Relaxed point defects in Na2Ta4O11 (R-3c)

Each is one defect in a periodic cell, named by the atoms that it adds and removes. Nearby atoms may have rearranged, and its site needn't be the most stable one. Unless it was free, the lattice is the bulk crystal's, which may come from another functional.

One interstitial Ta atom (Na12O66Ta25, charge +4, atomic moments summing to 0.8 μB), loosely relaxed in r2SCAN:
103
Lattice="-9.318 -5.3797 0 -9.318 5.3797 0 -3.106 -1.7932 -12.2283" pbc="T T T"
Na -12.465 -3.602 -12.159
Ta -9.284 -1.788 -12.205
Na -18.593 -0.027 -12.202
O -14.633 -0.14 -11.236
O -11.735 -5.682 -11.09
O -8.268 -3.145 -11.148
O -10.958 -1.956 -11.091
O -17.102 -1.869 -11.07
O -4.84 -1.826 -11.072
O -8.629 -0.311 -11.101
Ta -13.735 1.647 -11.084
O -11.777 2.162 -11.106
O -14.566 -3.016 -11.045
O -9.372 1.802 -9.697
O -15.326 1.833 -9.623
O -12.386 -3.629 -9.51
O -9.936 -4.201 -9.204
O -16.405 -3.937 -9.167
Ta -8.126 -3.434 -9.237
Ta -17.469 -2.042 -9.166
Ta -11.327 -1.932 -9.161
O -19.409 -1.442 -9.161
O -16.897 0.002 -9.184
Ta -8.58 -0.002 -9.165
O -13.066 1.135 -9.246
Ta -11.457 -5.388 -9.104
Ta -14.398 -3.348 -9.148
O -13.268 -1.403 -9.12
O -7.093 -1.358 -9.137
O -10.798 0.012 -9.114
O -4.843 0.104 -9.108
Ta -5.197 -1.71 -8.97
Ta -14.75 -0.063 -8.967
Ta -11.228 2.015 -9.041
O -3.158 -1.784 -8.865
O -9.352 -1.863 -8.829
O -15.554 -1.821 -8.591
O -7.745 -3.419 -7.307
O -11.432 -2.312 -7.254
O -11.704 -5.136 -7.232
O -14.028 -3.439 -7.202
O -17.773 -2.215 -7.217
O -14.761 0.348 -7.162
O -8.695 0.34 -7.24
O -11.012 1.987 -7.186
O -5.275 -2.15 -7.146
Na -9.316 -1.797 -6.165
Ta -12.427 -3.599 -6.123
Na -18.674 -0.071 -6.147
Ta -9.283 1.8 -6.064
Ta -6.285 -3.527 -6.023
Na -15.543 -1.859 -6.038
Na -3.128 -1.78 -5.962
Na -12.427 0.028 -6.013
Na -6.213 0.023 -5.992
O -10.752 -3.83 -4.993
O -13.047 -2.123 -4.996
O -6.95 -2.089 -4.968
O -4.027 0.415 -5.011
O -16.551 0.458 -4.988
O -10.272 0.484 -4.988
O -13.92 1.668 -4.994
O -7.689 1.668 -4.987
O -10.032 3.289 -4.902
O -12.433 -0.02 -3.474
O -6.229 -0.008 -3.487
O -18.666 -0.04 -3.211
Ta -10.431 -3.691 -3.118
O -8.56 -3.105 -3.053
Ta -13.24 -1.824 -3.078
O -10.881 -1.779 -3.107
O -14.73 -0.443 -3.082
Ta -16.656 0.12 -3.081
Ta -10.456 0.188 -3.07
Ta -4.269 0.175 -3.096
Ta -13.617 1.552 -3.082
O -5.405 2.21 -3.093
O -16.987 -1.808 -3.025
Ta -7.065 -1.783 -2.985
O -4.725 -1.822 -2.987
O -2.424 -0.564 -2.987
O -8.541 -0.411 -3.013
Ta -7.335 1.623 -3.031
O -11.686 2.177 -3.009
Ta -10.26 3.554 -3.028
O -12.399 -3.613 -2.67
O -15.572 1.753 -2.644
O -9.322 1.823 -2.587
O -10.297 -3.939 -1.095
O -13.096 -1.485 -1.116
O -6.888 -1.507 -1.078
O -16.958 0.117 -1.066
O -10.805 0.078 -1.142
O -4.615 0.182 -1.149
O -13.4 1.327 -1.113
O -7.108 1.328 -1.12
O -10.27 3.789 -0.864
Na -3.617 -1.836 -0.815
Na -9.146 1.268 -0.238
Ta -9.256 -5.15 -0.104
Ta -12.436 -0.014 -0.058
Na -3.172 1.763 -0.072
Na -6.205 3.535 -0.043

O in place of one Na atom (Na11O67Ta24, charge +1, atomic moments summing to 1.7 μB), loosely relaxed in r2SCAN:
102
Lattice="-9.318 -5.3797 0 -9.318 5.3797 0 -3.106 -1.7932 -12.2283" pbc="T T T"
Na -6.275 -3.594 -12.154
Ta -15.499 -1.714 -12.194
Na -9.312 1.781 -12.165
O -11.676 -5.624 -11.264
O -8.415 -3.166 -11.081
O -14.512 -3.093 -11.108
O -17.128 -1.966 -11.105
O -10.965 -1.991 -11.088
O -4.726 -1.98 -11.125
O -14.837 -0.273 -11.085
O -8.662 -0.326 -11.109
O -11.49 2.237 -11.131
O -6.253 -3.597 -9.552
O -9.304 1.743 -9.589
Ta -11.617 -5.438 -9.457
O -12.389 -3.598 -9.513
O -13.888 -5.385 -9.223
O -16.279 -4.023 -9.198
Ta -8.246 -3.527 -9.155
Ta -14.37 -3.406 -9.204
Ta -17.49 -2.019 -9.18
Ta -5.073 -1.994 -9.172
Ta -11.294 -1.926 -9.168
O -19.434 -1.419 -9.236
O -13.211 -1.356 -9.156
O -6.915 -1.276 -9.213
O -17.091 -0.059 -9.161
O -10.94 -0.005 -9.158
Ta -8.407 -0.039 -9.192
Ta -11.268 1.966 -9.175
O -10.117 -4.178 -9.063
Ta -14.682 0.009 -9.12
O -13.221 1.377 -9.133
O -3.094 -1.778 -8.852
O -15.513 -1.808 -8.754
O -9.314 -1.827 -8.809
O -17.667 -2.288 -7.251
O -5.294 -2.26 -7.26
O -8.623 0.257 -7.26
O -10.897 1.94 -7.268
O -13.989 -3.462 -7.244
O -7.863 -3.44 -7.239
O -11.459 -2.337 -7.235
O -14.868 0.305 -7.219
O -11.693 -5.445 -6.997
O -2.559 -1.113 -6.35
Na -9.312 -1.811 -6.173
Ta -6.216 -3.548 -6.107
Na -15.592 -1.731 -6.133
Na -6.128 -0.04 -6.057
Na -12.425 0.306 -6.11
Ta -9.272 1.737 -6.134
Na -18.531 0.003 -6.006
Ta -12.56 -3.302 -5.937
O -10.863 -3.749 -5.012
O -6.905 -2.082 -4.991
O -13.214 -1.877 -4.988
O -16.493 0.459 -4.993
O -10.284 0.452 -5.008
O -4.126 0.627 -4.951
O -7.668 1.583 -4.991
O -9.876 3.267 -5.012
O -13.977 1.574 -4.948
O -9.346 -5.386 -3.471
O -12.436 0.004 -3.39
O -6.225 0.005 -3.424
Ta -10.202 3.559 -3.154
Ta -10.476 -3.767 -3.058
O -8.563 -3.161 -3.07
O -17.07 -1.785 -3.091
Ta -7.092 -1.787 -3.053
O -4.661 -1.793 -3.05
O -2.348 -0.446 -3.094
Ta -16.683 0.178 -3.072
Ta -10.458 0.16 -3.072
Ta -4.251 0.152 -3.052
Ta -13.584 1.635 -3.056
O -11.665 2.244 -3.123
O -14.767 -3.091 -3.002
O -10.897 -1.801 -3.043
O -8.582 -0.494 -3.043
O -14.765 -0.422 -2.977
Ta -7.336 1.661 -3.048
Ta -13.292 -1.754 -2.904
O -12.447 -3.58 -2.662
O -9.322 1.789 -2.694
O -6.239 -3.577 -2.639
O -10.032 3.816 -1.162
O -10.303 -4.095 -1.138
O -6.908 -1.503 -1.119
O -17.041 0.122 -1.139
O -10.793 0.178 -1.127
O -4.594 0.157 -1.112
O -7.197 1.304 -1.118
O -13.365 1.352 -1.102
O -13.1 -1.507 -1.044
Na -9.329 -1.737 -0.12
Na -15.548 1.768 -0.123
Na -9.313 1.753 -0.054
Ta -9.374 5.237 -0.099
Ta -6.225 -0.023 -0.001
Na -3.098 1.756 -0.003

O in place of one Na atom (Na11O67Ta24, charge +3), loosely relaxed in r2SCAN:
102
Lattice="-9.318 -5.3797 0 -9.318 5.3797 0 -3.106 -1.7932 -12.2283" pbc="T T T"
Ta -9.401 -1.846 -12.169
Ta -15.478 -1.725 -12.2
Na -9.302 1.749 -12.17
Na -6.283 -3.592 -12.082
Na -6.136 -0.016 -12.062
O -11.705 -5.599 -11.196
O -11.499 2.278 -11.15
O -8.503 -3.222 -11.052
O -14.443 -3.099 -11.085
O -17.089 -2.016 -11.108
O -11.048 -1.994 -11.138
O -4.718 -1.929 -11.109
O -8.642 -0.361 -11.113
O -14.84 -0.279 -11.092
O -6.292 -3.553 -9.551
O -9.297 1.711 -9.587
Ta -11.621 -5.443 -9.373
O -12.294 -3.554 -9.327
O -19.442 -1.478 -9.271
O -11.059 0.072 -9.331
O -13.848 -5.346 -9.199
O -16.264 -3.972 -9.192
Ta -14.314 -3.365 -9.204
Ta -17.46 -2.073 -9.187
Ta -5.042 -1.993 -9.162
Ta -11.326 -1.768 -9.234
O -13.26 -1.354 -9.173
O -6.85 -1.2 -9.196
O -17.021 -0.087 -9.194
Ta -8.345 -0.042 -9.192
O -13.271 1.454 -9.156
Ta -11.268 2.039 -9.193
Ta -8.3 -3.581 -9.123
Ta -14.742 0.046 -9.133
O -10.058 -4.329 -8.874
O -9.35 -1.822 -8.87
O -15.503 -1.809 -8.707
O -3.088 -1.752 -8.716
O -17.696 -2.277 -7.253
O -8.608 0.247 -7.273
O -10.89 1.857 -7.297
O -13.975 -3.415 -7.176
O -7.864 -3.421 -7.242
O -5.33 -2.228 -7.241
O -11.411 -1.92 -7.199
O -14.863 0.319 -7.223
O -11.826 -5.18 -6.956
Na -6.299 -0.068 -6.198
Ta -6.22 -3.564 -6.103
Ta -12.359 -3.103 -6.138
Na -15.587 -1.756 -6.121
Na -9.211 -1.755 -6.108
O -3.239 -0.561 -6.102
Na -18.586 -0.052 -6.086
Na -12.4 0.35 -6.104
Ta -9.309 1.751 -6.145
O -3.892 0.295 -5.282
O -10.82 -3.679 -5.062
O -6.924 -2.086 -5.008
O -13.182 -1.963 -4.974
O -16.501 0.45 -4.996
O -10.256 0.446 -4.996
O -7.668 1.593 -5.015
O -9.938 3.258 -5.013
O -13.975 1.582 -4.949
O -6.141 0.008 -3.553
O -18.659 -0.038 -3.473
O -12.401 -0.019 -3.412
Ta -10.302 3.558 -3.152
Ta -10.401 -3.755 -3.07
O -8.55 -3.113 -3.09
O -16.904 -1.821 -3.113
Ta -7.021 -1.796 -3.081
O -2.423 -0.485 -3.12
O -8.494 -0.426 -3.054
Ta -16.656 0.112 -3.085
Ta -10.413 0.169 -3.064
Ta -13.602 1.582 -3.051
Ta -7.328 1.623 -3.082
O -11.696 2.219 -3.104
O -10.848 -1.796 -3.024
O -4.724 -1.813 -3.003
O -14.706 -0.435 -2.979
O -5.359 2.161 -2.981
Ta -13.227 -1.78 -2.905
O -12.404 -3.616 -2.83
Ta -4.288 0.159 -2.834
O -15.564 1.764 -2.651
O -9.309 1.833 -2.694
O -10.324 -4.054 -1.162
O -17.06 0.146 -1.162
O -10.052 3.869 -1.181
O -13.017 -1.565 -1.052
O -6.864 -1.487 -1.142
O -10.769 0.179 -1.131
O -13.365 1.304 -1.099
O -7.134 1.27 -1.143
O -4.492 0.097 -1.011
Na -9.356 -1.791 -0.214
Na -15.549 1.751 -0.117
Na -9.314 1.803 -0.103
Ta -9.373 5.277 -0.097

O in place of one Na atom (Na11O67Ta24, charge -1), loosely relaxed in r2SCAN:
102
Lattice="-9.318 -5.3797 0 -9.318 5.3797 0 -3.106 -1.7932 -12.2283" pbc="T T T"
Na -12.452 -3.629 -12.179
O -8.669 -0.293 -11.169
O -11.751 -5.703 -11.107
O -14.583 -3.112 -11.13
O -8.388 -3.141 -11.142
O -17.183 -1.978 -11.125
O -10.98 -1.961 -11.129
O -4.743 -1.983 -11.112
O -14.885 -0.285 -11.118
O -11.486 2.237 -11.114
O -12.435 -3.584 -9.599
O -6.241 -3.602 -9.574
O -9.319 1.76 -9.589
O -6.97 -1.344 -9.273
Ta -8.429 -0.04 -9.284
Ta -11.608 -5.396 -9.17
O -10.103 -4.073 -9.214
Ta -8.22 -3.454 -9.199
Ta -14.398 -3.433 -9.196
Ta -17.528 -1.978 -9.19
Ta -5.068 -1.994 -9.169
Ta -11.32 -1.946 -9.175
O -13.226 -1.345 -9.188
O -17.116 -0.025 -9.192
Ta -14.707 -0.011 -9.188
O -10.936 -0.008 -9.215
O -4.636 -0.017 -9.172
O -6.971 1.304 -9.235
Ta -11.297 1.952 -9.168
O -19.429 -1.379 -9.146
O -13.231 1.355 -9.146
O -9.329 -1.8 -8.868
O -15.548 -1.81 -8.823
O -12.427 3.565 -8.776
O -11.756 -4.979 -7.281
O -14.061 -3.403 -7.263
O -7.912 -3.434 -7.264
O -17.624 -2.383 -7.29
O -5.375 -2.27 -7.271
O -11.457 -2.23 -7.255
O -8.55 0.137 -7.273
O -14.921 0.286 -7.252
O -10.849 1.862 -7.265
Na -15.542 -1.812 -6.168
Ta -9.219 1.576 -6.235
Na -9.468 -5.344 -6.109
Ta -12.436 -3.58 -6.117
Ta -6.258 -3.599 -6.133
Na -9.343 -1.881 -6.128
Na -6.048 -0.13 -6.093
Na -12.428 0.176 -6.061
O -10.82 -3.71 -4.968
O -6.945 -2.093 -5.009
O -13.117 -2.032 -5.024
O -16.572 0.468 -5
O -10.256 0.454 -5.01
O -4.087 0.568 -4.955
O -14.017 1.573 -4.975
O -7.66 1.575 -5.014
O -9.613 3.252 -5.003
O -10.927 3.939 -5.015
O -12.423 0.049 -3.479
O -9.348 -5.381 -3.387
O -6.247 0.001 -3.435
O -14.734 -3.141 -3.063
O -8.601 -3.108 -3.063
O -16.938 -1.778 -3.067
Ta -13.258 -1.753 -3.102
Ta -7.117 -1.785 -3.088
O -4.667 -1.781 -3.073
O -14.737 -0.397 -3.06
Ta -16.677 0.157 -3.072
Ta -13.609 1.649 -3.069
Ta -7.338 1.671 -3.069
Ta -10.295 3.606 -3.106
Ta -10.486 -3.75 -3.023
O -10.925 -1.763 -3.05
O -8.594 -0.462 -3.042
Ta -10.463 0.198 -3.044
Ta -4.269 0.207 -3.044
O -11.686 2.237 -3.01
O -2.394 -0.357 -2.859
O -6.265 -3.572 -2.665
O -9.321 1.841 -2.721
O -12.449 -3.535 -2.634
O -10.035 3.907 -1.15
O -10.276 -3.994 -1.08
O -13.113 -1.46 -1.14
O -6.931 -1.515 -1.133
O -17.021 0.155 -1.126
O -10.807 0.203 -1.125
O -4.632 0.18 -1.116
O -13.423 1.343 -1.123
O -7.209 1.325 -1.142
Na -12.452 -3.575 -0.087
Na -6.261 -3.592 -0.064
Na -9.337 1.819 -0.066
Na -3.125 -1.768 0.001
Ta -12.459 0.008 -0.019
Ta -6.268 -0.041 -0.034
Na -6.252 3.593 -0.003
Ta -9.34 5.363 -0.018

O in place of one Na atom (Na11O67Ta24, charge -3), loosely relaxed in r2SCAN:
102
Lattice="-9.318 -5.3797 0 -9.318 5.3797 0 -3.106 -1.7932 -12.2283" pbc="T T T"
Na -12.386 -3.592 -12.196
Na -9.333 1.801 -12.218
O -8.331 -3.109 -11.164
O -11.723 -5.68 -11.113
O -14.565 -3.112 -11.121
O -17.164 -1.963 -11.106
O -10.938 -1.951 -11.149
O -4.725 -1.946 -11.15
O -14.883 -0.285 -11.142
O -8.621 -0.294 -11.138
O -11.413 2.302 -11.089
O -12.398 -3.586 -9.617
O -6.213 -3.579 -9.606
O -9.292 1.78 -9.562
O -13.909 -5.385 -9.166
Ta -11.579 -5.382 -9.163
O -16.245 -4.048 -9.169
O -10.072 -4.041 -9.234
Ta -8.19 -3.421 -9.225
Ta -17.509 -1.955 -9.173
Ta -11.294 -1.954 -9.156
Ta -5.034 -1.981 -9.194
O -13.234 -1.354 -9.247
O -19.38 -1.314 -9.156
O -6.937 -1.323 -9.224
O -17.058 -0.001 -9.22
Ta -14.709 0.001 -9.202
O -10.96 -0.001 -9.206
Ta -8.386 0.009 -9.192
O -13.228 1.366 -9.192
Ta -11.292 1.936 -9.205
Ta -14.337 -3.4 -9.13
O -15.536 -1.801 -8.79
O -9.299 -1.769 -8.841
O -12.397 3.575 -8.803
O -13.934 -3.39 -7.274
O -7.851 -3.424 -7.307
O -11.524 -2.268 -7.306
O -5.322 -2.305 -7.3
O -14.892 0.272 -7.277
O -8.599 0.297 -7.27
O -10.878 1.926 -7.282
O -11.669 -5.02 -7.243
O -17.659 -2.264 -7.233
Na -9.295 -1.737 -6.282
Na -6.335 -0.074 -6.17
Ta -6.232 -3.594 -6.143
Na -15.481 -1.894 -6.146
Na -12.422 -0.032 -6.069
Ta -9.352 1.816 -6.102
Na -9.487 -5.425 -6.009
Ta -12.349 -3.733 -5.938
O -10.449 -3.252 -5.175
O -4.529 0.626 -5.085
O -13.037 -2.138 -4.965
O -6.907 -2.101 -5.038
O -16.575 0.447 -5.032
O -10.267 0.409 -5.036
O -13.987 1.485 -5.028
O -7.68 1.589 -4.999
O -9.937 3.224 -4.911
O -11.707 -4.991 -4.404
O -12.448 -0.063 -3.502
O -9.445 -5.423 -3.391
Ta -10.517 -3.711 -3.268
O -6.199 0.008 -3.349
O -4.719 -1.882 -3.249
Ta -4.09 0.007 -3.213
O -8.53 -3.218 -3.112
O -14.839 -2.983 -3.068
O -17.085 -1.763 -3.082
Ta -7.065 -1.788 -3.089
O -8.589 -0.527 -3.099
O -14.756 -0.379 -3.08
Ta -16.744 0.189 -3.102
Ta -10.474 0.155 -3.093
Ta -13.609 1.527 -3.102
Ta -7.318 1.661 -3.081
O -11.627 2.059 -3.141
Ta -13.301 -1.826 -3.039
O -10.923 -1.791 -2.97
Ta -10.249 3.522 -2.961
O -6.246 -3.594 -2.673
O -9.307 1.755 -2.661
O -12.455 -3.625 -2.582
O -2.529 -0.924 -2.401
O -10.223 -4.058 -1.192
O -4.663 0.155 -1.249
O -13.384 1.324 -1.158
O -13.147 -1.487 -1.108
O -6.914 -1.521 -1.137
O -16.969 0.17 -1.132
O -10.807 0.165 -1.135
O -7.192 1.368 -1.125
O -9.797 3.783 -1.064
Na -3.11 -1.739 -0.161
Na -3.092 1.719 -0.172
Ta -9.312 -5.323 -0.072
Na -6.205 -3.582 -0.1
Ta -6.203 0.016 -0.063
Ta -12.407 -0.017 -0.001
Na -9.266 1.732 -0.009

O in place of one Na atom (Na11O67Ta24, charge +2, atomic moments summing to 0.9 μB), loosely relaxed in r2SCAN:
102
Lattice="-9.318 -5.3797 0 -9.318 5.3797 0 -3.106 -1.7932 -12.2283" pbc="T T T"
Ta -9.395 -1.837 -12.169
Ta -15.483 -1.729 -12.2
Na -9.312 1.754 -12.164
Na -6.282 -3.587 -12.075
Na -6.132 -0.015 -12.06
O -11.711 -5.609 -11.183
O -8.505 -3.221 -11.055
O -14.453 -3.095 -11.081
O -17.1 -2.015 -11.112
O -11.045 -1.986 -11.146
O -4.717 -1.932 -11.108
O -8.644 -0.353 -11.118
O -14.846 -0.276 -11.098
O -11.498 2.28 -11.146
O -6.303 -3.548 -9.55
O -9.297 1.711 -9.589
Ta -11.63 -5.44 -9.355
O -12.302 -3.547 -9.36
O -19.449 -1.479 -9.264
O -11.066 0.075 -9.339
O -13.848 -5.344 -9.194
O -16.267 -3.963 -9.191
Ta -14.317 -3.358 -9.187
Ta -17.464 -2.067 -9.186
Ta -5.046 -1.993 -9.151
Ta -11.327 -1.765 -9.243
O -13.262 -1.347 -9.176
O -6.847 -1.19 -9.211
O -17.027 -0.081 -9.199
Ta -8.339 -0.037 -9.188
O -13.275 1.454 -9.157
Ta -11.268 2.045 -9.183
Ta -8.315 -3.581 -9.118
Ta -14.755 0.05 -9.139
O -10.073 -4.313 -8.883
O -9.348 -1.811 -8.882
O -15.507 -1.8 -8.725
O -3.094 -1.757 -8.71
O -17.692 -2.276 -7.253
O -8.6 0.248 -7.274
O -10.889 1.85 -7.294
O -13.948 -3.388 -7.192
O -7.882 -3.432 -7.237
O -5.338 -2.249 -7.248
O -11.398 -1.932 -7.211
O -14.871 0.319 -7.227
O -11.793 -5.173 -6.962
Na -6.307 -0.075 -6.205
Ta -6.222 -3.562 -6.109
Ta -12.343 -3.117 -6.141
Na -15.575 -1.754 -6.14
Na -9.207 -1.755 -6.103
O -3.235 -0.563 -6.088
Na -18.596 -0.057 -6.062
Na -12.394 0.364 -6.109
Ta -9.305 1.756 -6.143
O -3.911 0.304 -5.278
O -10.813 -3.664 -5.05
O -6.92 -2.084 -5.01
O -13.163 -1.973 -4.974
O -16.506 0.446 -4.994
O -10.253 0.446 -4.992
O -7.661 1.58 -5.02
O -9.921 3.248 -5.002
O -13.985 1.574 -4.945
O -18.66 -0.036 -3.459
O -6.137 0.001 -3.544
O -12.402 -0.021 -3.412
Ta -10.297 3.554 -3.151
Ta -10.397 -3.748 -3.078
O -8.548 -3.107 -3.086
O -16.908 -1.825 -3.11
Ta -7.017 -1.798 -3.08
O -2.427 -0.499 -3.126
O -8.494 -0.43 -3.056
Ta -16.656 0.106 -3.087
Ta -10.414 0.167 -3.062
Ta -13.6 1.576 -3.055
Ta -7.324 1.62 -3.096
O -11.691 2.21 -3.096
O -10.852 -1.79 -3.007
O -4.72 -1.818 -3
O -14.704 -0.444 -2.98
O -5.354 2.157 -2.994
Ta -13.224 -1.786 -2.911
O -12.399 -3.622 -2.819
Ta -4.28 0.152 -2.845
O -15.563 1.758 -2.652
O -9.304 1.826 -2.689
O -10.318 -4.056 -1.163
O -17.059 0.146 -1.16
O -10.048 3.866 -1.177
O -13.02 -1.567 -1.053
O -6.862 -1.488 -1.14
O -10.771 0.181 -1.125
O -13.372 1.295 -1.1
O -7.127 1.266 -1.149
O -4.491 0.094 -1.016
Na -9.362 -1.79 -0.199
Na -15.554 1.754 -0.114
Na -9.316 1.808 -0.102
Ta -9.374 5.278 -0.096

O in place of one Na atom (Na11O67Ta24, charge -2, atomic moments summing to 0.9 μB), loosely relaxed in r2SCAN:
102
Lattice="-9.318 -5.3797 0 -9.318 5.3797 0 -3.106 -1.7932 -12.2283" pbc="T T T"
Na -12.412 -3.593 -12.206
Ta -15.513 -1.813 -12.224
Na -9.34 1.803 -12.213
O -8.342 -3.106 -11.159
O -4.731 -1.942 -11.151
O -11.734 -5.672 -11.135
O -14.566 -3.119 -11.107
O -17.158 -1.972 -11.105
O -10.96 -1.948 -11.146
O -14.872 -0.297 -11.134
O -8.637 -0.295 -11.135
O -11.426 2.302 -11.098
O -12.4 -3.577 -9.61
O -6.213 -3.579 -9.609
O -9.295 1.779 -9.563
O -13.913 -5.38 -9.165
Ta -11.577 -5.383 -9.188
O -16.245 -4.044 -9.163
O -10.074 -4.037 -9.242
Ta -8.19 -3.422 -9.22
Ta -17.508 -1.956 -9.173
Ta -5.036 -1.979 -9.193
Ta -11.292 -1.943 -9.173
O -13.229 -1.356 -9.219
O -19.382 -1.318 -9.171
O -6.938 -1.321 -9.229
O -17.058 -0.001 -9.214
Ta -14.709 0.005 -9.194
O -10.963 -0.001 -9.217
Ta -8.386 0.009 -9.194
O -13.228 1.368 -9.188
Ta -11.293 1.944 -9.205
Ta -14.341 -3.401 -9.128
O -15.532 -1.8 -8.778
O -9.303 -1.768 -8.843
O -12.398 3.579 -8.81
O -11.674 -5 -7.277
O -7.845 -3.414 -7.306
O -5.325 -2.29 -7.295
O -11.491 -2.239 -7.287
O -14.888 0.283 -7.269
O -8.591 0.293 -7.271
O -10.876 1.915 -7.284
O -13.934 -3.404 -7.242
O -17.665 -2.262 -7.234
Na -9.247 -1.725 -6.27
Na -15.503 -1.852 -6.165
Na -6.279 -0.092 -6.196
Ta -6.23 -3.587 -6.141
Na -12.418 0.017 -6.068
Ta -9.343 1.799 -6.114
Na -9.467 -5.448 -6.048
Ta -12.272 -3.635 -6.022
O -10.4 -3.26 -5.177
O -13.04 -2.149 -4.962
O -6.904 -2.093 -5.027
O -10.262 0.409 -5.028
O -16.578 0.452 -5.033
O -4.412 0.558 -5.006
O -13.99 1.502 -5.012
O -7.66 1.575 -5.005
O -9.93 3.209 -4.919
O -11.744 -4.965 -4.563
O -12.452 -0.072 -3.494
O -9.483 -5.418 -3.438
O -6.186 0.004 -3.35
Ta -10.515 -3.691 -3.247
O -4.739 -1.897 -3.183
O -8.544 -3.211 -3.091
O -14.861 -2.979 -3.066
O -17.129 -1.77 -3.089
Ta -7.072 -1.799 -3.081
O -8.578 -0.518 -3.094
O -14.772 -0.387 -3.079
Ta -4.119 -0.02 -3.084
Ta -16.767 0.182 -3.112
Ta -10.477 0.157 -3.09
Ta -13.621 1.513 -3.089
Ta -7.33 1.648 -3.084
O -11.627 2.059 -3.12
Ta -13.325 -1.827 -3.037
O -10.899 -1.793 -2.975
Ta -10.224 3.503 -2.981
O -6.264 -3.611 -2.673
O -9.305 1.744 -2.652
O -12.46 -3.635 -2.619
O -2.513 -0.893 -2.467
O -10.244 -4.07 -1.215
O -4.644 0.159 -1.201
O -13.133 -1.503 -1.114
O -6.909 -1.513 -1.134
O -16.993 0.16 -1.148
O -10.806 0.152 -1.132
O -13.39 1.309 -1.147
O -7.188 1.353 -1.129
O -9.828 3.787 -1.074
Ta -9.323 -5.338 -0.069
Na -12.402 -3.634 -0.149
Na -6.221 -3.592 -0.1
Na -3.092 -1.758 -0.125
Ta -6.233 0.012 -0.033
Na -9.276 1.738 -0.01

O in place of one Ta atom (Na12O67Ta23, charge +1), loosely relaxed in r2SCAN:
102
Lattice="-9.318 -5.3797 0 -9.318 5.3797 0 -3.106 -1.7932 -12.2283" pbc="T T T"
Na -12.459 -3.543 -12.223
Ta -15.556 -1.821 -12.226
Na -18.602 0.007 -12.226
O -4.717 -1.837 -11.216
O -11.614 -5.615 -11.11
O -8.416 -3.194 -11.111
O -14.59 -3.138 -11.093
O -17.162 -1.975 -11.066
O -10.954 -1.992 -11.103
O -14.886 -0.333 -11.123
O -8.621 -0.328 -11.134
O -11.366 2.312 -11.108
O -15.501 1.788 -9.658
O -12.43 -3.614 -9.538
O -9.283 1.782 -9.497
Ta -8.465 -0.05 -9.276
O -4.69 -0.078 -9.272
Ta -14.42 -3.502 -9.184
Ta -8.151 -3.405 -9.176
Ta -11.309 -1.96 -9.168
O -7.004 -1.432 -9.191
O -13.178 -1.309 -9.212
O -17.03 0.002 -9.164
Ta -14.678 -0.027 -9.208
O -10.876 0.003 -9.196
O -13.21 1.392 -9.216
Ta -11.268 1.959 -9.187
Ta -11.52 -5.357 -9.092
O -10.063 -4.039 -9.124
Ta -5.058 -2.036 -9.097
Ta -17.491 -1.944 -9.127
O -19.369 -1.32 -9.149
O -6.975 1.256 -9.131
O -15.516 -1.834 -8.758
O -9.325 -1.795 -8.789
O -12.394 3.589 -8.817
O -14.051 -3.487 -7.251
O -14.818 0.319 -7.288
O -11.743 -5.111 -7.218
O -7.827 -3.443 -7.242
O -11.486 -2.269 -7.245
O -5.246 -2.252 -7.25
O -17.731 -2.234 -7.165
O -8.604 0.193 -7.214
O -10.924 1.977 -7.231
Na -15.523 -1.815 -6.169
Na -3.241 -1.8 -6.189
Ta -9.255 1.601 -6.219
Ta -12.445 -3.583 -6.09
Na -9.335 -1.915 -6.115
Na -6.184 -0.006 -6.056
Ta -15.545 1.715 -6.107
Na -18.668 -0.04 -5.985
Na -12.404 0.025 -6.01
O -16.404 0.327 -5.069
O -10.779 -3.739 -5.025
O -13.094 -2.1 -4.989
O -6.857 -2.116 -5.049
O -4.023 0.424 -5.001
O -10.262 0.52 -4.97
O -13.897 1.625 -5.03
O -7.761 1.684 -4.98
O -10.669 3.538 -4.855
O -10.847 3.517 -3.556
O -9.164 -5.291 -3.456
O -6.244 -0.001 -3.548
O -12.338 0.125 -3.369
O -8.672 -2.826 -3.221
O -11.646 2.247 -3.225
Ta -10.345 -3.766 -3.116
O -16.689 -1.884 -3.107
Ta -7.086 -1.792 -3.13
O -4.71 -1.821 -3.054
O -14.569 -0.393 -3.11
O -8.51 -0.337 -3.071
Ta -16.621 -0.05 -3.14
Ta -4.313 0.202 -3.053
Ta -13.696 1.58 -3.074
Ta -13.097 -1.799 -3.034
O -11.006 -1.77 -3.046
O -2.314 -0.393 -2.982
Ta -10.362 0.344 -2.983
Ta -7.396 1.583 -3.014
O -5.256 2.092 -2.998
O -6.337 -3.65 -2.743
O -12.299 -3.725 -2.601
O -9.273 1.874 -2.497
O -6.922 -1.529 -1.164
O -16.877 0.032 -1.152
O -10.05 -3.968 -1.15
O -13.12 -1.537 -1.093
O -10.794 0.138 -1.084
O -4.598 0.061 -1.108
O -13.394 1.334 -1.134
O -7.11 1.323 -1.093
Na -3.415 -1.963 -0.134
Na -3.047 1.691 -0.135
Ta -9.077 -5.207 -0.018
Ta -6.25 -0.085 -0.038
Na -9.393 1.844 -0.01
Na -6.14 3.531 -0.034
O -10.675 4.294 -0.023
